Relaxed structures from a DFT study of interstitial Co at the Lomer edge dislocation in Ge (Fd-3m)

They can include metastable forms and reference structures, such as a clean host or a free molecule. Learned potentials proposed many of the starting structures, and made any amorphous part.

The defect in the perfect supercell (CoGe576, charge +1, net moment 2 μB), relaxed in r2SCAN:
577
Lattice="20.8635 -19.6703 0 20.8635 19.6703 0 0 0 16.0607" pbc="T T T"
Ge 20.865 -17.21 0
Ge 23.183 -16.392 0
Ge 16.227 -13.931 0.001
Ge 23.181 -13.934 0.001
Ge 18.545 -13.113 0.001
Ge 25.499 -13.115 0.001
Ge 11.591 -10.653 0
Ge 18.544 -10.655 0.001
Ge 25.497 -10.657 0.001
Ge 13.909 -9.834 0
Ge 20.861 -9.835 0.001
Ge 27.815 -9.838 0.003
Ge 13.908 -7.376 0
Ge 20.858 -7.377 0.001
Ge 27.816 -7.381 0.004
Ge 9.274 -6.556 0
Ge 16.226 -6.557 0
Ge 23.175 -6.556 0.003
Ge 30.13 -6.545 0.01
Ge 9.274 -4.098 0
Ge 16.226 -4.099 0
Ge 23.178 -4.098 0
Ge 30.129 -4.093 0.012
Ge 37.096 -4.093 0.004
Ge 4.639 -3.277 0
Ge 11.591 -3.278 0
Ge 18.544 -3.279 0
Ge 25.496 -3.276 0.003
Ge 32.441 -3.275 0.01
Ge 4.638 -0.819 0
Ge 11.592 -0.82 0
Ge 18.545 -0.821 0
Ge 25.497 -0.818 0.001
Ge 32.458 -0.816 0.004
Ge 39.413 -0.817 0.002
Ge 0.004 0.002 0.001
Ge 6.956 0 0
Ge 13.909 -0.001 0
Ge 20.862 0 0
Ge 27.814 0.003 0.003
Ge 34.775 0.004 0.004
Ge 6.955 2.458 0.001
Ge 13.911 2.457 0.001
Ge 20.864 2.458 0
Ge 27.817 2.461 0
Ge 34.774 2.463 0.002
Ge 9.273 3.276 0
Ge 16.228 3.276 0
Ge 23.181 3.279 0
Ge 30.134 3.284 0.003
Ge 37.092 3.281 0.001
Ge 9.272 5.734 0.002
Ge 16.23 5.735 0
Ge 23.183 5.737 0
Ge 30.136 5.742 0.001
Ge 11.59 6.552 0
Ge 18.547 6.555 0
Ge 25.5 6.558 0
Ge 32.454 6.559 0.001
Ge 11.589 9.011 0.004
Ge 18.55 9.013 0.001
Ge 25.502 9.017 0
Ge 13.912 9.815 0.001
Ge 20.867 9.835 0
Ge 27.819 9.837 0
Ge 20.867 12.293 0
Ge 27.82 12.295 0
Ge 16.248 13.119 0.001
Ge 23.185 13.114 0
Ge 23.185 15.573 0.001
Ge 18.552 16.396 0
Ge 13.941 12.272 0.051
Ge 19.706 -16.391 2.008
Ge 19.704 -13.933 2.008
Ge 26.658 -13.935 2.008
Ge 15.068 -13.112 2.008
Ge 22.022 -13.114 2.008
Ge 15.067 -10.654 2.008
Ge 22.02 -10.656 2.008
Ge 28.975 -10.658 2.01
Ge 10.432 -9.834 2.008
Ge 17.385 -9.835 2.008
Ge 24.338 -9.836 2.009
Ge 10.432 -7.376 2.008
Ge 17.384 -7.377 2.008
Ge 24.337 -7.378 2.008
Ge 31.293 -7.381 2.01
Ge 12.749 -6.556 2.008
Ge 19.701 -6.557 2.009
Ge 26.655 -6.556 2.01
Ge 33.606 -6.55 2.021
Ge 5.797 -4.097 2.008
Ge 12.75 -4.098 2.008
Ge 19.702 -4.099 2.008
Ge 26.654 -4.098 2.01
Ge 33.618 -4.093 2.01
Ge 8.115 -3.278 2.008
Ge 15.068 -3.279 2.008
Ge 22.02 -3.278 2.008
Ge 28.969 -3.272 2.016
Ge 35.935 -3.273 2.01
Ge 1.162 -0.819 2.008
Ge 8.115 -0.82 2.008
Ge 15.068 -0.821 2.008
Ge 22.021 -0.82 2.008
Ge 28.975 -0.815 2.01
Ge 35.935 -0.815 2.01
Ge 3.48 0.001 2.008
Ge 10.433 -0.001 2.008
Ge 17.386 -0.001 2.007
Ge 24.338 0.002 2.009
Ge 31.293 0.004 2.01
Ge 38.253 0.003 2.009
Ge 3.478 2.459 2.008
Ge 10.433 2.457 2.008
Ge 17.388 2.457 2.007
Ge 24.341 2.46 2.008
Ge 31.296 2.462 2.008
Ge 38.251 2.461 2.008
Ge 5.796 3.277 2.008
Ge 12.75 3.277 2.007
Ge 19.705 3.277 2.008
Ge 26.658 3.281 2.008
Ge 33.613 3.282 2.009
Ge 12.751 5.735 2.008
Ge 19.707 5.735 2.008
Ge 26.659 5.739 2.007
Ge 33.613 5.74 2.008
Ge 8.113 6.554 2.008
Ge 15.07 6.551 2.009
Ge 22.024 6.557 2.007
Ge 28.977 6.56 2.009
Ge 15.075 9.009 2.013
Ge 22.026 9.015 2.008
Ge 28.977 9.018 2.008
Ge 10.429 9.832 2.01
Ge 17.39 9.833 2.008
Ge 24.343 9.836 2.007
Ge 17.395 12.291 2.013
Ge 24.343 12.294 2.007
Ge 19.712 13.115 2.009
Ge 26.661 13.115 2.007
Ge 19.708 15.573 2.008
Ge 22.026 16.393 2.007
Ge 20.865 -17.211 4.016
Ge 23.183 -16.392 4.016
Ge 16.227 -13.932 4.016
Ge 23.181 -13.934 4.016
Ge 18.545 -13.113 4.016
Ge 25.499 -13.114 4.016
Ge 11.591 -10.653 4.015
Ge 18.544 -10.655 4.016
Ge 25.497 -10.656 4.016
Ge 13.908 -9.835 4.016
Ge 20.862 -9.835 4.016
Ge 27.815 -9.836 4.016
Ge 13.908 -7.376 4.015
Ge 20.861 -7.377 4.015
Ge 27.814 -7.378 4.016
Ge 9.273 -6.556 4.015
Ge 16.225 -6.557 4.015
Ge 23.179 -6.557 4.016
Ge 30.13 -6.555 4.016
Ge 9.274 -4.098 4.015
Ge 16.226 -4.099 4.015
Ge 23.178 -4.099 4.016
Ge 30.136 -4.097 4.016
Ge 37.095 -4.097 4.016
Ge 4.638 -3.277 4.015
Ge 11.591 -3.278 4.015
Ge 18.544 -3.279 4.015
Ge 25.494 -3.277 4.016
Ge 32.452 -3.272 4.016
Ge 4.638 -0.819 4.015
Ge 11.592 -0.82 4.015
Ge 18.545 -0.82 4.015
Ge 25.498 -0.819 4.016
Ge 32.456 -0.815 4.016
Ge 39.412 -0.818 4.015
Ge 0.003 0.002 4.015
Ge 6.956 0 4.015
Ge 13.909 0 4.015
Ge 20.862 0 4.015
Ge 27.814 0.005 4.016
Ge 34.773 0.004 4.016
Ge 6.955 2.458 4.015
Ge 13.91 2.458 4.015
Ge 20.864 2.458 4.015
Ge 27.817 2.462 4.016
Ge 34.773 2.462 4.016
Ge 9.273 3.277 4.015
Ge 16.229 3.275 4.015
Ge 23.181 3.279 4.015
Ge 30.135 3.281 4.016
Ge 37.092 3.28 4.016
Ge 9.273 5.735 4.015
Ge 16.231 5.732 4.015
Ge 23.183 5.737 4.015
Ge 30.137 5.739 4.015
Ge 11.591 6.554 4.016
Ge 18.548 6.555 4.015
Ge 25.5 6.558 4.015
Ge 32.454 6.559 4.016
Ge 11.592 9.012 4.015
Ge 18.55 9.013 4.015
Ge 25.501 9.016 4.015
Ge 13.909 9.832 4.016
Ge 20.867 9.834 4.015
Ge 27.818 9.837 4.015
Ge 13.917 12.29 4.016
Ge 20.87 12.292 4.015
Ge 27.819 12.295 4.015
Ge 16.232 13.116 4.016
Ge 23.186 13.114 4.015
Ge 23.184 15.573 4.015
Ge 18.549 16.394 4.016
Ge 19.706 -16.391 6.023
Ge 19.704 -13.933 6.023
Ge 26.658 -13.935 6.023
Ge 15.068 -13.112 6.023
Ge 22.022 -13.114 6.023
Ge 15.067 -10.654 6.023
Ge 22.02 -10.656 6.023
Ge 28.975 -10.658 6.021
Ge 10.432 -9.834 6.023
Ge 17.385 -9.835 6.023
Ge 24.338 -9.835 6.023
Ge 10.432 -7.376 6.023
Ge 17.384 -7.377 6.022
Ge 24.338 -7.378 6.023
Ge 31.293 -7.381 6.021
Ge 12.749 -6.557 6.023
Ge 19.701 -6.557 6.022
Ge 26.655 -6.556 6.022
Ge 33.606 -6.551 6.011
Ge 5.797 -4.097 6.022
Ge 12.75 -4.098 6.023
Ge 19.702 -4.099 6.023
Ge 26.654 -4.098 6.022
Ge 33.618 -4.093 6.021
Ge 8.115 -3.278 6.023
Ge 15.068 -3.279 6.023
Ge 22.02 -3.278 6.023
Ge 28.969 -3.272 6.015
Ge 35.935 -3.273 6.021
Ge 1.162 -0.819 6.022
Ge 8.115 -0.82 6.023
Ge 15.068 -0.821 6.022
Ge 22.021 -0.82 6.023
Ge 28.975 -0.815 6.022
Ge 35.935 -0.816 6.021
Ge 3.48 0.001 6.023
Ge 10.433 -0.001 6.023
Ge 17.386 -0.001 6.023
Ge 24.338 0.002 6.022
Ge 31.293 0.003 6.022
Ge 38.253 0.003 6.022
Ge 3.478 2.459 6.023
Ge 10.433 2.457 6.022
Ge 17.388 2.457 6.023
Ge 24.341 2.46 6.023
Ge 31.296 2.462 6.023
Ge 38.251 2.461 6.023
Ge 5.796 3.278 6.023
Ge 12.75 3.276 6.023
Ge 19.705 3.277 6.023
Ge 26.658 3.28 6.023
Ge 33.613 3.281 6.023
Ge 12.751 5.735 6.022
Ge 19.707 5.735 6.023
Ge 26.66 5.739 6.023
Ge 33.614 5.739 6.023
Ge 8.113 6.554 6.022
Ge 15.07 6.551 6.022
Ge 22.024 6.557 6.023
Ge 28.977 6.559 6.022
Ge 15.075 9.008 6.018
Ge 22.026 9.015 6.023
Ge 28.977 9.018 6.022
Ge 10.429 9.832 6.021
Ge 17.39 9.833 6.023
Ge 24.343 9.836 6.023
Ge 17.395 12.291 6.018
Ge 24.344 12.294 6.023
Ge 19.712 13.115 6.022
Ge 26.661 13.115 6.023
Ge 19.708 15.572 6.022
Ge 22.026 16.393 6.023
Ge 20.865 -17.21 8.03
Ge 23.183 -16.391 8.03
Ge 16.227 -13.932 8.031
Ge 23.181 -13.934 8.03
Ge 18.545 -13.113 8.031
Ge 25.499 -13.115 8.03
Ge 11.591 -10.653 8.03
Ge 18.544 -10.655 8.03
Ge 25.497 -10.657 8.03
Ge 13.909 -9.834 8.031
Ge 20.861 -9.835 8.03
Ge 27.816 -9.838 8.028
Ge 13.908 -7.376 8.03
Ge 20.859 -7.377 8.03
Ge 27.816 -7.381 8.027
Ge 9.274 -6.556 8.031
Ge 16.226 -6.557 8.03
Ge 23.175 -6.556 8.028
Ge 30.13 -6.545 8.021
Ge 9.274 -4.098 8.03
Ge 16.226 -4.099 8.03
Ge 23.179 -4.098 8.031
Ge 30.129 -4.093 8.019
Ge 37.096 -4.093 8.027
Ge 4.639 -3.277 8.03
Ge 11.591 -3.279 8.03
Ge 18.544 -3.279 8.03
Ge 25.496 -3.276 8.029
Ge 32.441 -3.275 8.021
Ge 4.638 -0.819 8.03
Ge 11.592 -0.82 8.03
Ge 18.545 -0.821 8.03
Ge 25.497 -0.818 8.03
Ge 32.458 -0.816 8.027
Ge 39.413 -0.817 8.029
Ge 0.004 0.002 8.03
Ge 6.956 0 8.03
Ge 13.909 -0.002 8.03
Ge 20.862 0 8.03
Ge 27.814 0.002 8.029
Ge 34.775 0.004 8.028
Ge 6.955 2.458 8.03
Ge 13.911 2.456 8.03
Ge 20.864 2.458 8.03
Ge 27.817 2.461 8.031
Ge 34.773 2.462 8.03
Ge 9.273 3.275 8.03
Ge 16.228 3.276 8.031
Ge 23.181 3.279 8.03
Ge 30.134 3.284 8.028
Ge 37.092 3.28 8.03
Ge 9.272 5.734 8.029
Ge 16.23 5.735 8.03
Ge 23.183 5.737 8.03
Ge 30.136 5.741 8.03
Ge 11.59 6.551 8.031
Ge 18.547 6.554 8.03
Ge 25.5 6.558 8.031
Ge 32.454 6.559 8.03
Ge 11.589 9.011 8.027
Ge 18.55 9.013 8.03
Ge 25.502 9.016 8.03
Ge 13.911 9.814 8.03
Ge 20.867 9.835 8.03
Ge 27.819 9.837 8.03
Ge 13.942 12.271 7.98
Ge 20.868 12.293 8.03
Ge 27.82 12.295 8.03
Ge 16.248 13.119 8.03
Ge 23.185 13.115 8.03
Ge 23.186 15.573 8.03
Ge 18.552 16.395 8.031
Ge 19.705 -16.392 10.038
Ge 19.703 -13.933 10.038
Ge 26.658 -13.934 10.038
Ge 15.068 -13.112 10.038
Ge 22.022 -13.114 10.038
Ge 15.068 -10.654 10.038
Ge 22.019 -10.656 10.038
Ge 28.976 -10.658 10.034
Ge 10.432 -9.834 10.038
Ge 17.386 -9.835 10.038
Ge 24.338 -9.837 10.037
Ge 10.432 -7.376 10.038
Ge 17.384 -7.377 10.038
Ge 24.33 -7.379 10.036
Ge 31.288 -7.389 10.025
Ge 12.75 -6.557 10.038
Ge 19.702 -6.557 10.038
Ge 26.645 -6.552 10.023
Ge 33.645 -6.576 9.989
Ge 5.797 -4.098 10.038
Ge 12.75 -4.099 10.038
Ge 19.702 -4.099 10.038
Ge 26.654 -4.094 10.039
Ge 33.627 -4.085 10.023
Ge 8.115 -3.278 10.038
Ge 15.068 -3.279 10.038
Ge 22.02 -3.278 10.038
Ge 28.974 -3.276 10.023
Ge 35.951 -3.275 10.045
Ge 1.162 -0.818 10.038
Ge 8.115 -0.82 10.038
Ge 15.068 -0.821 10.038
Ge 22.021 -0.82 10.038
Ge 28.971 -0.817 10.039
Ge 35.936 -0.816 10.034
Ge 3.48 0.001 10.038
Ge 10.433 -0.001 10.038
Ge 17.386 -0.002 10.038
Ge 24.338 0.002 10.038
Ge 31.286 0.009 10.024
Ge 38.255 0.002 10.037
Ge 3.478 2.459 10.038
Ge 10.432 2.457 10.038
Ge 17.388 2.457 10.038
Ge 24.34 2.46 10.038
Ge 31.294 2.468 10.037
Ge 38.25 2.461 10.038
Ge 5.796 3.278 10.038
Ge 12.751 3.274 10.037
Ge 19.705 3.277 10.038
Ge 26.658 3.28 10.038
Ge 33.614 3.282 10.037
Ge 12.753 5.731 10.036
Ge 19.707 5.735 10.038
Ge 26.66 5.739 10.038
Ge 33.614 5.74 10.038
Ge 8.114 6.553 10.037
Ge 15.07 6.552 10.039
Ge 22.024 6.556 10.038
Ge 28.977 6.559 10.038
Ge 15.075 9.011 10.04
Ge 22.026 9.015 10.038
Ge 28.978 9.017 10.038
Ge 10.436 9.819 10.044
Ge 17.392 9.832 10.039
Ge 24.343 9.836 10.038
Ge 17.395 12.29 10.04
Ge 24.344 12.294 10.038
Ge 19.712 13.115 10.039
Ge 26.661 13.115 10.038
Ge 19.712 15.573 10.036
Ge 22.029 16.394 10.037
Ge 20.864 -17.211 12.046
Ge 23.182 -16.392 12.046
Ge 16.228 -13.93 12.046
Ge 23.179 -13.935 12.046
Ge 18.546 -13.112 12.046
Ge 25.498 -13.118 12.046
Ge 11.591 -10.654 12.046
Ge 18.544 -10.654 12.046
Ge 25.491 -10.661 12.046
Ge 27.814 -9.855 12.046
Ge 13.909 -9.835 12.046
Ge 20.862 -9.835 12.046
Ge 13.909 -7.376 12.046
Ge 20.86 -7.377 12.046
Ge 27.753 -7.399 12.046
Ge 9.274 -6.556 12.046
Ge 16.226 -6.557 12.046
Ge 23.177 -6.556 12.046
Ge 30.074 -6.579 12.046
Co 32.459 -5.739 12.043
Ge 9.274 -4.098 12.046
Ge 16.226 -4.099 12.046
Ge 23.178 -4.098 12.046
Ge 30.12 -4.088 12.046
Ge 37.11 -4.092 12.046
Ge 4.639 -3.277 12.046
Ge 11.591 -3.279 12.046
Ge 18.544 -3.279 12.046
Ge 25.495 -3.275 12.046
Ge 32.456 -3.218 12.046
Ge 4.638 -0.819 12.046
Ge 11.591 -0.821 12.046
Ge 18.545 -0.821 12.046
Ge 25.496 -0.817 12.046
Ge 32.454 -0.756 12.046
Ge 39.414 -0.816 12.046
Ge 0.005 0.002 12.046
Ge 6.956 0 12.046
Ge 13.909 -0.002 12.046
Ge 20.862 0 12.046
Ge 27.813 0.003 12.046
Ge 34.79 0.009 12.046
Ge 6.954 2.458 12.046
Ge 13.91 2.456 12.046
Ge 20.864 2.458 12.046
Ge 27.817 2.462 12.046
Ge 34.774 2.468 12.046
Ge 9.273 3.275 12.046
Ge 16.228 3.275 12.046
Ge 23.181 3.279 12.046
Ge 30.134 3.282 12.046
Ge 37.094 3.282 12.046
Ge 9.271 5.733 12.046
Ge 16.231 5.732 12.046
Ge 23.183 5.737 12.046
Ge 30.136 5.74 12.046
Ge 11.591 6.542 12.046
Ge 18.548 6.554 12.046
Ge 25.5 6.558 12.046
Ge 32.454 6.558 12.046
Ge 11.592 8.998 12.046
Ge 18.551 9.012 12.046
Ge 25.502 9.016 12.046
Ge 13.903 9.82 12.046
Ge 20.868 9.834 12.046
Ge 27.819 9.836 12.046
Ge 13.931 12.282 12.046
Ge 20.87 12.293 12.045
Ge 27.819 12.295 12.046
Ge 16.243 13.126 12.046
Ge 23.186 13.115 12.046
Ge 23.186 15.573 12.046
Ge 18.561 16.398 12.045
Ge 35.951 -3.275 14.047
Ge 10.436 9.819 14.047
Ge 19.705 -16.391 14.053
Ge 19.703 -13.933 14.054
Ge 26.658 -13.934 14.054
Ge 15.068 -13.112 14.054
Ge 22.022 -13.114 14.054
Ge 15.068 -10.654 14.053
Ge 22.019 -10.656 14.054
Ge 28.975 -10.658 14.058
Ge 10.432 -9.834 14.053
Ge 17.386 -9.835 14.053
Ge 24.337 -9.837 14.055
Ge 10.432 -7.376 14.053
Ge 17.384 -7.377 14.054
Ge 24.329 -7.379 14.056
Ge 31.288 -7.389 14.067
Ge 12.75 -6.557 14.053
Ge 19.702 -6.557 14.054
Ge 26.645 -6.552 14.069
Ge 33.645 -6.576 14.103
Ge 5.797 -4.097 14.053
Ge 12.75 -4.098 14.053
Ge 19.702 -4.099 14.053
Ge 26.654 -4.094 14.053
Ge 33.626 -4.085 14.069
Ge 8.115 -3.278 14.053
Ge 15.067 -3.279 14.053
Ge 22.02 -3.278 14.054
Ge 28.974 -3.276 14.069
Ge 1.162 -0.818 14.054
Ge 8.115 -0.82 14.053
Ge 15.068 -0.821 14.053
Ge 22.021 -0.82 14.054
Ge 28.971 -0.817 14.053
Ge 35.936 -0.816 14.058
Ge 3.48 0.001 14.053
Ge 10.433 -0.001 14.053
Ge 17.386 -0.001 14.053
Ge 24.338 0.002 14.054
Ge 31.286 0.01 14.068
Ge 38.255 0.003 14.054
Ge 3.478 2.459 14.053
Ge 10.432 2.457 14.053
Ge 17.388 2.457 14.054
Ge 24.34 2.46 14.054
Ge 31.294 2.469 14.055
Ge 38.25 2.461 14.054
Ge 5.796 3.278 14.054
Ge 12.751 3.274 14.054
Ge 19.705 3.277 14.053
Ge 26.658 3.28 14.054
Ge 33.614 3.282 14.055
Ge 12.752 5.732 14.055
Ge 19.707 5.735 14.054
Ge 26.66 5.739 14.053
Ge 33.614 5.74 14.054
Ge 8.114 6.553 14.054
Ge 15.07 6.552 14.052
Ge 22.024 6.556 14.053
Ge 28.977 6.559 14.053
Ge 15.075 9.011 14.052
Ge 22.026 9.015 14.053
Ge 28.978 9.017 14.053
Ge 17.392 9.832 14.053
Ge 24.343 9.836 14.053
Ge 17.395 12.29 14.052
Ge 24.344 12.294 14.053
Ge 19.711 13.115 14.052
Ge 26.661 13.115 14.053
Ge 19.712 15.573 14.055
Ge 22.029 16.394 14.054
